Relaxed structures from a DFT study of Si2H6 adsorbed on W(110), with half a layer of O in threefold hollows (2×1)

They can include metastable forms and reference structures, such as a clean host or a free molecule. Learned potentials proposed many of the starting structures, and made any amorphous part.

A slab (H6O8Si2W64), relaxed in r2SCAN+rVV10 with the first 32 atoms held:
80
Lattice="10.9511 0 0 -3.6504 10.3248 0 0 0 29" pbc="T T F"
W 0.913 1.291 5
W 3.65 1.291 5
W 6.388 1.291 5
W 9.126 1.291 5
W 0 3.872 5
W 2.738 3.872 5
W 5.476 3.872 5
W 8.213 3.872 5
W -0.913 6.453 5
W 1.825 6.453 5
W 4.563 6.453 5
W 7.301 6.453 5
W -1.825 9.034 5
W 0.913 9.034 5
W 3.65 9.034 5
W 6.388 9.034 5
W 0 0 7.235
W 2.738 0 7.235
W 5.476 0 7.235
W 8.213 0 7.235
W -0.913 2.581 7.235
W 1.825 2.581 7.235
W 4.563 2.581 7.235
W 7.301 2.581 7.235
W -1.825 5.162 7.235
W 0.913 5.162 7.235
W 3.65 5.162 7.235
W 6.388 5.162 7.235
W -2.738 7.744 7.235
W 0 7.744 7.235
W 2.738 7.744 7.235
W 5.476 7.744 7.235
W 3.631 1.296 9.441
W 2.724 3.895 9.44
W 1.809 6.477 9.446
W 0.896 9.05 9.441
W 0.897 1.323 9.505
W 6.384 1.296 9.483
W 9.131 1.295 9.487
W -0.011 3.906 9.511
W 5.469 3.88 9.485
W 8.216 3.871 9.479
W -0.914 6.477 9.491
W 4.558 6.463 9.495
W 7.295 6.457 9.474
W 3.643 9.04 9.492
W 6.376 9.041 9.473
W -1.853 9.052 9.514
W 5.35 0.07 11.639
W 4.449 2.66 11.627
W 3.547 5.25 11.643
W 2.634 7.818 11.647
W 1.846 2.546 11.683
W 7.25 2.524 11.688
W 0.92 5.125 11.69
W 6.377 5.132 11.709
W 0.008 7.692 11.696
W 5.485 7.71 11.714
W 8.125 7.829 11.687
W -0.899 10.284 11.698
W 4.514 10.279 11.695
W 10.814 0.039 11.791
W 9.91 2.62 11.832
W 9.001 5.197 11.751
O 6.758 0.87 12.848
O 5.853 3.468 12.838
O 1.524 0.947 12.894
O 0.626 3.534 12.911
O -0.383 6.103 12.886
O 4.972 6.052 12.851
O -1.382 8.623 12.864
O 4.068 8.617 12.854
H 8.14 5.226 13.387
H 6.914 9.883 13.564
Si 8.919 3.699 13.929
Si 9.93 1.093 13.972
H 8.659 0.612 14.579
H 7.648 3.314 14.598
H -1.082 4.174 14.969
H -0.045 1.385 15.054

A slab (H6O8Si2W64), relaxed in r2SCAN+rVV10 with the first 32 atoms held:
80
Lattice="10.9511 0 0 -3.6504 10.3248 0 0 0 29" pbc="T T F"
W 0.913 1.291 5
W 3.65 1.291 5
W 6.388 1.291 5
W 9.126 1.291 5
W 0 3.872 5
W 2.738 3.872 5
W 5.476 3.872 5
W 8.213 3.872 5
W -0.913 6.453 5
W 1.825 6.453 5
W 4.563 6.453 5
W 7.301 6.453 5
W -1.825 9.034 5
W 0.913 9.034 5
W 3.65 9.034 5
W 6.388 9.034 5
W 0 0 7.235
W 2.738 0 7.235
W 5.476 0 7.235
W 8.213 0 7.235
W -0.913 2.581 7.235
W 1.825 2.581 7.235
W 4.563 2.581 7.235
W 7.301 2.581 7.235
W -1.825 5.162 7.235
W 0.913 5.162 7.235
W 3.65 5.162 7.235
W 6.388 5.162 7.235
W -2.738 7.744 7.235
W 0 7.744 7.235
W 2.738 7.744 7.235
W 5.476 7.744 7.235
W 3.636 1.314 9.44
W 2.722 3.896 9.446
W 1.809 6.468 9.441
W 0.893 9.04 9.441
W 0.901 1.325 9.511
W 6.382 1.299 9.486
W 9.128 1.29 9.479
W -0.001 3.896 9.491
W 5.471 3.881 9.495
W 8.208 3.876 9.474
W -0.94 6.47 9.514
W 4.555 6.459 9.492
W 7.289 6.46 9.473
W 3.646 9.039 9.483
W 6.393 9.039 9.487
W -1.841 9.067 9.505
W 5.362 0.079 11.627
W 4.46 2.669 11.643
W 3.547 5.237 11.647
W 2.612 7.814 11.639
W 1.832 2.544 11.69
W 7.29 2.551 11.709
W 0.921 5.111 11.696
W 6.398 5.129 11.714
W 9.037 5.248 11.687
W 0.013 7.703 11.698
W 5.427 7.698 11.694
W -0.892 10.29 11.683
W 4.512 10.267 11.688
W 10.823 0.039 11.831
W 9.913 2.617 11.751
W 8.076 7.783 11.791
O 6.765 0.886 12.838
O 4.021 8.614 12.848
O 1.538 0.953 12.911
O 0.53 3.522 12.886
O 5.885 3.471 12.851
O -0.47 6.042 12.864
O 4.98 6.036 12.854
O -1.214 8.691 12.894
H 9.05 2.65 13.384
H 7.826 7.302 13.564
Si 9.831 1.12 13.928
Si 7.191 8.838 13.972
H 8.559 0.736 14.595
H 5.919 8.356 14.577
H -0.172 1.594 14.969
H -2.785 9.129 15.054

A slab (H6O8Si2W64), relaxed in r2SCAN+rVV10 with the first 32 atoms held:
80
Lattice="10.9511 0 0 -3.6504 10.3248 0 0 0 29" pbc="T T F"
W 0.913 1.291 5
W 3.65 1.291 5
W 6.388 1.291 5
W 9.126 1.291 5
W 0 3.872 5
W 2.738 3.872 5
W 5.476 3.872 5
W 8.213 3.872 5
W -0.913 6.453 5
W 1.825 6.453 5
W 4.563 6.453 5
W 7.301 6.453 5
W -1.825 9.034 5
W 0.913 9.034 5
W 3.65 9.034 5
W 6.388 9.034 5
W 0 0 7.235
W 2.738 0 7.235
W 5.476 0 7.235
W 8.213 0 7.235
W -0.913 2.581 7.235
W 1.825 2.581 7.235
W 4.563 2.581 7.235
W 7.301 2.581 7.235
W -1.825 5.162 7.235
W 0.913 5.162 7.235
W 3.65 5.162 7.235
W 6.388 5.162 7.235
W -2.738 7.744 7.235
W 0 7.744 7.235
W 2.738 7.744 7.235
W 5.476 7.744 7.235
W 0.904 1.3 9.497
W 3.632 1.299 9.459
W 6.375 1.301 9.503
W 9.106 1.305 9.462
W -0.011 3.88 9.497
W 2.723 3.886 9.468
W 5.46 3.887 9.505
W 8.194 3.881 9.459
W -0.92 6.462 9.496
W 1.816 6.461 9.468
W 4.559 6.467 9.496
W 7.284 6.465 9.457
W -1.835 9.043 9.498
W 0.895 9.044 9.459
W 3.641 9.046 9.5
W 6.372 9.055 9.453
W 5.375 0.08 11.668
W 10.851 0.082 11.661
W 1.831 2.545 11.704
W 7.31 2.555 11.721
W 4.462 2.651 11.662
W 9.93 2.663 11.664
W 0.895 5.132 11.703
W 6.399 5.134 11.707
W 3.514 5.214 11.732
W 9.014 5.245 11.662
W 0.015 7.717 11.717
W 5.49 7.718 11.699
W 2.64 7.825 11.659
W 8.119 7.828 11.655
W -0.897 10.295 11.715
W 4.576 10.301 11.718
O 1.331 0.898 12.854
O 6.803 0.902 12.864
O 0.436 3.482 12.859
O 5.894 3.48 12.869
O -0.495 6.065 12.859
O 5.08 6.116 12.877
O -1.407 8.647 12.857
O 4.079 8.653 12.853
H 3.156 4.568 13.539
H 3.125 6.815 14.734
Si 3.22 5.346 14.88
H 6.385 5.159 15.322
H 1.98 4.837 15.523
H 5.199 3.08 15.811
Si 5.168 4.559 15.913
H 5.077 4.943 17.346

A slab (H6O8Si2W64), relaxed in r2SCAN+rVV10 with the first 32 atoms held:
80
Lattice="10.9511 0 0 -3.6504 10.3248 0 0 0 29" pbc="T T F"
W 0.913 1.291 5
W 3.65 1.291 5
W 6.388 1.291 5
W 9.126 1.291 5
W 0 3.872 5
W 2.738 3.872 5
W 5.476 3.872 5
W 8.213 3.872 5
W -0.913 6.453 5
W 1.825 6.453 5
W 4.563 6.453 5
W 7.301 6.453 5
W -1.825 9.034 5
W 0.913 9.034 5
W 3.65 9.034 5
W 6.388 9.034 5
W 0 0 7.235
W 2.738 0 7.235
W 5.476 0 7.235
W 8.213 0 7.235
W -0.913 2.581 7.235
W 1.825 2.581 7.235
W 4.563 2.581 7.235
W 7.301 2.581 7.235
W -1.825 5.162 7.235
W 0.913 5.162 7.235
W 3.65 5.162 7.235
W 6.388 5.162 7.235
W -2.738 7.744 7.235
W 0 7.744 7.235
W 2.738 7.744 7.235
W 5.476 7.744 7.235
W 0.903 1.299 9.496
W 3.633 1.302 9.462
W 6.375 1.301 9.502
W 9.107 1.303 9.461
W -0.009 3.878 9.496
W 2.725 3.883 9.468
W 5.456 3.89 9.51
W 8.194 3.881 9.459
W -0.92 6.462 9.495
W 1.816 6.461 9.467
W 4.561 6.466 9.499
W 7.283 6.465 9.458
W -1.835 9.043 9.499
W 0.893 9.047 9.456
W 3.642 9.047 9.496
W 6.372 9.053 9.455
W 2.64 7.843 11.639
W 5.376 0.082 11.669
W 10.852 0.082 11.661
W 1.832 2.548 11.71
W 7.313 2.553 11.715
W 4.461 2.663 11.674
W 9.933 2.66 11.662
W 0.893 5.133 11.693
W 6.399 5.136 11.713
W 3.526 5.208 11.744
W 9.013 5.248 11.659
W 0.015 7.719 11.714
W 5.488 7.712 11.705
W 8.12 7.826 11.66
W -0.895 10.297 11.717
W 4.576 10.299 11.717
O 1.332 0.898 12.856
O 6.804 0.901 12.862
O 0.43 3.48 12.856
O 5.916 3.478 12.867
O -0.489 6.064 12.857
O 5.073 6.103 12.896
O -1.405 8.647 12.858
O 4.08 8.643 12.854
H 2.613 5.335 13.423
H 4.459 4.189 14.848
Si 3.221 4.992 14.847
H 2.316 7.977 15.239
H 2.087 4.198 15.384
H 4.718 7.712 15.588
Si 3.383 7.118 15.814
H 3.14 6.956 17.271

A slab (H6O8Si2W64), relaxed in r2SCAN+rVV10 with the first 32 atoms held:
80
Lattice="10.9511 0 0 -3.6504 10.3248 0 0 0 29" pbc="T T F"
W 0.913 1.291 5
W 3.65 1.291 5
W 6.388 1.291 5
W 9.126 1.291 5
W 0 3.872 5
W 2.738 3.872 5
W 5.476 3.872 5
W 8.213 3.872 5
W -0.913 6.453 5
W 1.825 6.453 5
W 4.563 6.453 5
W 7.301 6.453 5
W -1.825 9.034 5
W 0.913 9.034 5
W 3.65 9.034 5
W 6.388 9.034 5
W 0 0 7.235
W 2.738 0 7.235
W 5.476 0 7.235
W 8.213 0 7.235
W -0.913 2.581 7.235
W 1.825 2.581 7.235
W 4.563 2.581 7.235
W 7.301 2.581 7.235
W -1.825 5.162 7.235
W 0.913 5.162 7.235
W 3.65 5.162 7.235
W 6.388 5.162 7.235
W -2.738 7.744 7.235
W 0 7.744 7.235
W 2.738 7.744 7.235
W 5.476 7.744 7.235
W 3.639 1.31 9.445
W 2.72 3.878 9.445
W 0.896 9.055 9.449
W 0.898 1.302 9.501
W 6.382 1.297 9.495
W 9.112 1.299 9.463
W -0.022 3.884 9.511
W 5.467 3.88 9.486
W 8.201 3.882 9.477
W -0.925 6.478 9.514
W 1.807 6.465 9.45
W 4.56 6.461 9.49
W 7.294 6.458 9.479
W 3.643 9.045 9.496
W 6.381 9.04 9.468
W -1.822 9.056 9.487
W 4.46 2.675 11.643
W 3.535 5.234 11.644
W 5.388 0.087 11.651
W 10.856 0.086 11.668
W 1.838 2.55 11.703
W 7.288 2.548 11.708
W 9.947 2.66 11.701
W 0.929 5.133 11.701
W 6.351 5.13 11.714
W 0.004 7.705 11.694
W 5.451 7.724 11.704
W 2.626 7.834 11.651
W 8.086 7.801 11.736
W -0.899 10.286 11.695
W 4.584 10.302 11.721
W 8.998 5.236 11.779
O 1.339 0.896 12.85
O 4.919 6.075 12.842
O 6.805 0.881 12.862
O 0.479 3.47 12.87
O 5.887 3.451 12.867
H 8.863 3.626 12.9
O -0.323 6.084 12.918
O 4.055 8.648 12.853
O -1.289 8.701 12.878
H 7.442 7.745 13.534
Si 7.959 6.22 13.92
H 6.659 5.819 14.525
H -0.446 7.526 15.368
Si -1.363 6.39 15.609
H -0.617 5.11 15.654
H -2.063 6.589 16.907

A slab (H6O8Si2W64), relaxed in r2SCAN+rVV10 with the first 32 atoms held:
80
Lattice="10.9511 0 0 -3.6504 10.3248 0 0 0 29" pbc="T T F"
W 0.913 1.291 5
W 3.65 1.291 5
W 6.388 1.291 5
W 9.126 1.291 5
W 0 3.872 5
W 2.738 3.872 5
W 5.476 3.872 5
W 8.213 3.872 5
W -0.913 6.453 5
W 1.825 6.453 5
W 4.563 6.453 5
W 7.301 6.453 5
W -1.825 9.034 5
W 0.913 9.034 5
W 3.65 9.034 5
W 6.388 9.034 5
W 0 0 7.235
W 2.738 0 7.235
W 5.476 0 7.235
W 8.213 0 7.235
W -0.913 2.581 7.235
W 1.825 2.581 7.235
W 4.563 2.581 7.235
W 7.301 2.581 7.235
W -1.825 5.162 7.235
W 0.913 5.162 7.235
W 3.65 5.162 7.235
W 6.388 5.162 7.235
W -2.738 7.744 7.235
W 0 7.744 7.235
W 2.738 7.744 7.235
W 5.476 7.744 7.235
W 0.904 1.3 9.496
W 3.633 1.301 9.46
W 6.375 1.301 9.503
W 9.107 1.304 9.462
W -0.01 3.88 9.497
W 2.724 3.885 9.467
W 5.457 3.889 9.508
W 8.194 3.881 9.458
W -0.92 6.462 9.496
W 1.816 6.461 9.468
W 4.56 6.467 9.497
W 7.284 6.465 9.457
W -1.835 9.043 9.498
W 0.894 9.045 9.458
W 3.642 9.047 9.498
W 6.372 9.055 9.454
W 5.376 0.081 11.669
W 10.851 0.082 11.662
W 1.827 2.547 11.701
W 7.312 2.553 11.719
W 4.461 2.662 11.669
W 9.93 2.662 11.664
W 0.895 5.134 11.7
W 6.401 5.135 11.707
W 3.52 5.211 11.737
W 9.015 5.246 11.661
W 0.016 7.719 11.716
W 5.49 7.716 11.7
W 2.641 7.838 11.65
W 8.12 7.827 11.657
W -0.895 10.297 11.715
W 4.575 10.3 11.718
O 1.335 0.9 12.854
O 6.803 0.902 12.864
O 0.434 3.48 12.859
O 5.908 3.482 12.869
O -0.493 6.065 12.858
O 5.07 6.105 12.875
O -1.406 8.648 12.857
O 4.08 8.646 12.855
H 2.723 5.221 13.516
H 3.4 3.081 14.708
Si 3.222 4.547 14.853
H 6.342 5.235 15.195
H 4.86 7.158 15.541
H 1.969 4.785 15.618
Si 5.05 5.703 15.743
H 5.017 5.414 17.204

A slab (H6O8Si2W64), relaxed in r2SCAN+rVV10 with the first 32 atoms held:
80
Lattice="10.9511 0 0 -3.6504 10.3248 0 0 0 29" pbc="T T F"
W 0.913 1.291 5
W 3.65 1.291 5
W 6.388 1.291 5
W 9.126 1.291 5
W 0 3.872 5
W 2.738 3.872 5
W 5.476 3.872 5
W 8.213 3.872 5
W -0.913 6.453 5
W 1.825 6.453 5
W 4.563 6.453 5
W 7.301 6.453 5
W -1.825 9.034 5
W 0.913 9.034 5
W 3.65 9.034 5
W 6.388 9.034 5
W 0 0 7.235
W 2.738 0 7.235
W 5.476 0 7.235
W 8.213 0 7.235
W -0.913 2.581 7.235
W 1.825 2.581 7.235
W 4.563 2.581 7.235
W 7.301 2.581 7.235
W -1.825 5.162 7.235
W 0.913 5.162 7.235
W 3.65 5.162 7.235
W 6.388 5.162 7.235
W -2.738 7.744 7.235
W 0 7.744 7.235
W 2.738 7.744 7.235
W 5.476 7.744 7.235
W 0.9 1.301 9.502
W 3.632 1.304 9.461
W 6.378 1.299 9.495
W 9.108 1.302 9.461
W -0.019 3.89 9.509
W 2.719 3.881 9.458
W 5.466 3.879 9.495
W 8.201 3.884 9.467
W -0.915 6.466 9.5
W 1.807 6.465 9.458
W 4.556 6.463 9.494
W 7.292 6.461 9.466
W -1.833 9.047 9.497
W 3.641 9.043 9.498
W 6.369 9.046 9.457
W 0.896 9.053 9.455
W 8.117 7.842 11.643
W 5.377 0.084 11.661
W 10.852 0.083 11.669
W 7.308 2.548 11.707
W 1.838 2.554 11.715
W 4.457 2.662 11.661
W 9.936 2.663 11.673
W 0.923 5.136 11.712
W 6.369 5.137 11.69
W 3.539 5.248 11.659
W 9.002 5.209 11.747
W 0.013 7.713 11.706
W 5.491 7.72 11.714
W 2.644 7.826 11.659
W -0.899 10.3 11.717
W 4.581 10.297 11.716
O 1.328 0.902 12.861
O 6.809 0.896 12.855
O 0.439 3.478 12.865
O 5.913 3.482 12.859
O -0.407 6.103 12.888
O 4.987 6.064 12.857
O -1.399 8.646 12.853
O 4.07 8.648 12.857
H 8.067 5.291 13.433
H -1.039 4.174 14.849
Si 8.63 4.905 14.862
H 6.811 2.335 15.356
H -2.142 6.266 15.427
H 5.586 4.436 15.633
Si 6.867 3.727 15.856
H 7.17 3.712 17.313

A slab (H6O8Si2W64), relaxed in r2SCAN+rVV10 with the first 32 atoms held:
80
Lattice="10.9511 0 0 -3.6504 10.3248 0 0 0 29" pbc="T T F"
W 0.913 1.291 5
W 3.65 1.291 5
W 6.388 1.291 5
W 9.126 1.291 5
W 0 3.872 5
W 2.738 3.872 5
W 5.476 3.872 5
W 8.213 3.872 5
W -0.913 6.453 5
W 1.825 6.453 5
W 4.563 6.453 5
W 7.301 6.453 5
W -1.825 9.034 5
W 0.913 9.034 5
W 3.65 9.034 5
W 6.388 9.034 5
W 0 0 7.235
W 2.738 0 7.235
W 5.476 0 7.235
W 8.213 0 7.235
W -0.913 2.581 7.235
W 1.825 2.581 7.235
W 4.563 2.581 7.235
W 7.301 2.581 7.235
W -1.825 5.162 7.235
W 0.913 5.162 7.235
W 3.65 5.162 7.235
W 6.388 5.162 7.235
W -2.738 7.744 7.235
W 0 7.744 7.235
W 2.738 7.744 7.235
W 5.476 7.744 7.235
W 0.903 1.3 9.499
W 3.631 1.303 9.456
W 6.38 1.304 9.496
W 9.11 1.31 9.455
W -0.01 3.88 9.496
W 2.72 3.883 9.462
W 5.463 3.882 9.502
W 8.195 3.884 9.461
W -0.922 6.46 9.495
W 1.812 6.465 9.467
W 4.544 6.471 9.51
W 7.282 6.463 9.458
W -1.832 9.043 9.495
W 0.904 9.042 9.467
W 3.648 9.047 9.499
W 6.371 9.046 9.458
W 5.378 0.1 11.64
W 10.858 0.082 11.659
W 1.843 2.554 11.717
W 7.314 2.555 11.716
W 4.464 2.664 11.668
W 9.94 2.664 11.661
W 0.92 5.13 11.71
W 6.401 5.134 11.714
W 3.549 5.245 11.673
W 9.021 5.242 11.662
W -0.019 7.715 11.693
W 5.487 7.717 11.713
W 2.613 7.79 11.744
W 8.101 7.829 11.659
W -0.897 10.3 11.714
W 4.576 10.293 11.704
O 1.333 0.904 12.858
O 6.817 0.9 12.854
O 0.42 3.479 12.856
O 5.892 3.482 12.861
O -0.482 6.062 12.856
O 5.004 6.059 12.866
O -1.401 8.645 12.857
O 4.161 8.684 12.895
H 1.707 7.914 13.428
H 3.537 6.739 14.841
Si 2.313 7.564 14.848
H 5.1 0.229 15.265
H 1.167 6.787 15.389
H 3.856 10.268 15.556
Si 2.521 9.686 15.815
H 2.317 9.532 17.279

A slab (H6O8Si2W64), relaxed in rev-vdW-DF2 with the first 32 atoms held:
80
Lattice="10.9873 0 0 -3.6624 10.3589 0 0 0 29.0957" pbc="T T F"
W 0.916 1.295 5.017
W 3.662 1.295 5.017
W 6.409 1.295 5.017
W 9.156 1.295 5.017
W 0 3.885 5.017
W 2.747 3.885 5.017
W 5.494 3.885 5.017
W 8.24 3.885 5.017
W -0.916 6.474 5.017
W 1.831 6.474 5.017
W 4.578 6.474 5.017
W 7.325 6.474 5.017
W -1.831 9.064 5.017
W 0.916 9.064 5.017
W 3.662 9.064 5.017
W 6.409 9.064 5.017
W 0 0 7.259
W 2.747 0 7.259
W 5.494 0 7.259
W 8.24 0 7.259
W -0.916 2.59 7.259
W 1.831 2.59 7.259
W 4.578 2.59 7.259
W 7.325 2.59 7.259
W -1.831 5.179 7.259
W 0.916 5.179 7.259
W 3.662 5.179 7.259
W 6.409 5.179 7.259
W -2.747 7.77 7.259
W 0 7.77 7.259
W 2.747 7.77 7.259
W 5.494 7.77 7.259
W 0.906 1.305 9.526
W 3.643 1.305 9.487
W 6.395 1.305 9.532
W 9.135 1.311 9.491
W -0.012 3.892 9.526
W 2.731 3.9 9.496
W 5.478 3.9 9.533
W 8.22 3.895 9.488
W -0.925 6.483 9.526
W 1.821 6.484 9.496
W 4.572 6.487 9.527
W 7.307 6.488 9.486
W -1.842 9.073 9.527
W 0.898 9.076 9.488
W 3.652 9.076 9.528
W 6.392 9.087 9.482
W 5.388 0.087 11.706
W 10.881 0.09 11.698
W 1.832 2.56 11.738
W 4.471 2.667 11.697
W 9.959 2.679 11.702
W 0.894 5.153 11.733
W 6.414 5.157 11.737
W 9.038 5.27 11.7
W 0.011 7.747 11.748
W 5.503 7.75 11.732
W 2.645 7.858 11.695
W 8.141 7.862 11.692
W -0.905 10.334 11.747
W 4.585 10.34 11.749
W 7.328 2.569 11.752
W 3.523 5.237 11.769
O 1.338 0.906 12.899
O 6.829 0.91 12.908
O 0.435 3.499 12.903
O 5.914 3.498 12.912
O -0.494 6.089 12.903
O 5.091 6.14 12.918
O -1.408 8.68 12.901
O 4.094 8.685 12.898
H 3.104 4.657 13.619
H 3.141 6.84 14.866
Si 3.251 5.363 14.999
H 6.446 5.194 15.353
H 2.031 4.836 15.687
H 5.283 3.089 15.854
Si 5.241 4.574 15.967
H 5.174 4.951 17.412

A slab (H6O8Si2W64), relaxed in vdW-DF2 with the first 32 atoms held:
80
Lattice="11.2424 0 0 -3.7475 10.5994 0 0 0 29.7714" pbc="T T F"
W 0.937 1.325 5.133
W 3.747 1.325 5.133
W 6.558 1.325 5.133
W 9.369 1.325 5.133
W 0 3.975 5.133
W 2.811 3.975 5.133
W 5.622 3.975 5.133
W 8.431 3.975 5.133
W -0.937 6.625 5.133
W 1.873 6.625 5.133
W 4.684 6.625 5.133
W 7.495 6.625 5.133
W -1.874 9.274 5.133
W 0.937 9.274 5.133
W 3.747 9.274 5.133
W 6.558 9.274 5.133
W 0 0 7.428
W 2.811 0 7.428
W 5.622 0 7.428
W 8.431 0 7.428
W -0.937 2.65 7.428
W 1.873 2.65 7.428
W 4.684 2.65 7.428
W 7.495 2.65 7.428
W -1.874 5.299 7.428
W 0.937 5.299 7.428
W 3.747 5.299 7.428
W 6.558 5.299 7.428
W -2.811 7.95 7.428
W 0 7.95 7.428
W 2.811 7.95 7.428
W 5.622 7.95 7.428
W 3.728 1.335 9.709
W 9.348 1.34 9.713
W 2.794 3.99 9.716
W 8.412 3.986 9.71
W 1.858 6.637 9.714
W 7.476 6.639 9.709
W 0.919 9.287 9.711
W 6.54 9.292 9.707
W 0.929 1.336 9.752
W 6.548 1.335 9.755
W -0.008 3.984 9.752
W 5.612 3.987 9.753
W -0.944 6.635 9.752
W 4.674 6.633 9.759
W -1.882 9.284 9.753
W 3.74 9.286 9.753
W 5.506 0.091 11.978
W 11.126 0.092 11.973
W 1.898 2.614 12.021
W 7.519 2.62 12.029
W 4.566 2.731 11.967
W 10.184 2.74 11.977
W 0.949 5.265 12.016
W 6.587 5.27 12.017
W 3.613 5.375 12.009
W 9.246 5.39 11.974
W 0.031 7.919 12.027
W 5.654 7.925 12.02
W 2.698 8.041 11.971
W 8.32 8.043 11.97
W -0.908 10.567 12.025
W 4.711 10.571 12.028
O 1.375 0.92 13.178
O 6.994 0.923 13.186
O 0.446 3.572 13.18
O 6.049 3.572 13.183
O -0.499 6.221 13.18
O 5.17 6.254 13.179
O -1.435 8.871 13.18
O 4.188 8.873 13.179
H 3.165 4.911 14.392
H 6.732 5.209 15.66
Si 3.516 5.328 15.798
H 3.426 6.807 15.836
H 5.736 3.059 16.185
Si 5.655 4.521 16.407
H 2.461 4.752 16.669
H 5.833 4.795 17.855

A slab (H6O8Si2W64), relaxed in RPBE with the first 32 atoms held:
80
Lattice="11.0749 0 0 -3.6916 10.4415 0 0 0 29.3277" pbc="T T F"
W 0.923 1.306 5.057
W 3.691 1.306 5.057
W 6.46 1.306 5.057
W 9.229 1.306 5.057
W 0 3.916 5.057
W 2.769 3.916 5.057
W 5.538 3.916 5.057
W 8.306 3.916 5.057
W -0.923 6.526 5.057
W 1.846 6.526 5.057
W 4.615 6.526 5.057
W 7.383 6.526 5.057
W -1.846 9.136 5.057
W 0.923 9.136 5.057
W 3.691 9.136 5.057
W 6.46 9.136 5.057
W 0 0 7.317
W 2.769 0 7.317
W 5.538 0 7.317
W 8.306 0 7.317
W -0.923 2.61 7.317
W 1.846 2.61 7.317
W 4.615 2.61 7.317
W 7.384 2.61 7.317
W -1.846 5.22 7.317
W 0.923 5.22 7.317
W 3.691 5.22 7.317
W 6.46 5.22 7.317
W -2.769 7.831 7.317
W 0 7.831 7.317
W 2.769 7.831 7.317
W 5.538 7.831 7.317
W 0.913 1.315 9.606
W 3.672 1.318 9.567
W 6.45 1.315 9.606
W 9.21 1.318 9.567
W -0.01 3.926 9.606
W 2.75 3.928 9.567
W 5.527 3.926 9.606
W 8.287 3.928 9.567
W -0.933 6.536 9.605
W 1.827 6.539 9.567
W 4.604 6.536 9.605
W 7.364 6.539 9.567
W -1.856 9.146 9.605
W 0.904 9.149 9.567
W 3.682 9.146 9.606
W 6.441 9.149 9.567
W 5.436 0.091 11.789
W 10.973 0.091 11.789
W 1.857 2.587 11.843
W 7.394 2.587 11.842
W 4.513 2.701 11.789
W 10.05 2.701 11.789
W 0.934 5.197 11.842
W 6.471 5.197 11.842
W 3.59 5.311 11.789
W 9.128 5.311 11.789
W 0.011 7.808 11.842
W 5.548 7.808 11.843
W 2.667 7.922 11.789
W 8.205 7.922 11.789
W -0.912 10.418 11.842
W 4.625 10.418 11.843
O 1.357 0.915 13.005
O 6.895 0.915 13.006
O 0.435 3.525 13.005
O 5.972 3.525 13.006
O -0.488 6.135 13.005
O 5.049 6.135 13.006
O -1.411 8.746 13.005
O 4.126 8.746 13.006
H 4.402 2.123 16.294
H 8.088 2.333 16.543
H 7.375 0.037 16.9
Si 7.315 1.427 17.451
Si 5.075 2.152 17.632
H 5.018 3.552 18.161
H 4.312 1.261 18.564
H 7.971 1.434 18.798

A slab (H6O8Si2W64), relaxed in rev-vdW-DF2 with the first 32 atoms held:
80
Lattice="10.9873 0 0 -3.6624 10.3589 0 0 0 29.0957" pbc="T T F"
W 0.916 1.295 5.017
W 3.662 1.295 5.017
W 6.409 1.295 5.017
W 9.156 1.295 5.017
W 0 3.885 5.017
W 2.747 3.885 5.017
W 5.494 3.885 5.017
W 8.24 3.885 5.017
W -0.916 6.474 5.017
W 1.831 6.474 5.017
W 4.578 6.474 5.017
W 7.325 6.474 5.017
W -1.831 9.064 5.017
W 0.916 9.064 5.017
W 3.662 9.064 5.017
W 6.409 9.064 5.017
W 0 0 7.259
W 2.747 0 7.259
W 5.494 0 7.259
W 8.24 0 7.259
W -0.916 2.59 7.259
W 1.831 2.59 7.259
W 4.578 2.59 7.259
W 7.325 2.59 7.259
W -1.831 5.179 7.259
W 0.916 5.179 7.259
W 3.662 5.179 7.259
W 6.409 5.179 7.259
W -2.747 7.77 7.259
W 0 7.77 7.259
W 2.747 7.77 7.259
W 5.494 7.77 7.259
W 0.896 1.326 9.535
W 3.641 1.302 9.471
W 6.405 1.299 9.512
W 9.161 1.301 9.515
W -0.014 3.918 9.541
W 2.731 3.909 9.47
W 5.487 3.892 9.515
W 8.244 3.885 9.506
W -0.919 6.498 9.518
W 1.814 6.5 9.475
W 4.572 6.483 9.525
W 7.319 6.48 9.502
W -1.86 9.082 9.542
W 0.898 9.081 9.47
W 3.654 9.069 9.52
W 6.396 9.072 9.501
W 5.364 0.078 11.678
W 7.272 2.536 11.721
W 1.845 2.559 11.715
W 4.459 2.677 11.667
W 0.916 5.145 11.722
W 6.393 5.151 11.739
W 3.553 5.275 11.681
W 0.002 7.723 11.726
W 5.5 7.74 11.748
W 2.64 7.852 11.684
W 8.147 7.858 11.721
W -0.908 10.322 11.73
W 4.526 10.316 11.726
W 10.848 0.036 11.827
W 9.028 5.219 11.785
W 9.939 2.629 11.873
O 6.784 0.878 12.894
O 1.524 0.954 12.935
O 5.875 3.483 12.883
O -0.385 6.128 12.928
O 4.99 6.075 12.895
O -1.385 8.656 12.907
O 4.082 8.65 12.9
O 0.625 3.551 12.956
H 8.166 5.248 13.431
H 6.929 9.927 13.618
Si 9.97 1.106 14.029
Si 8.949 3.725 13.982
H 8.692 0.632 14.646
H 7.674 3.34 14.662
H -1.076 4.208 15.02
H -0.027 1.405 15.108
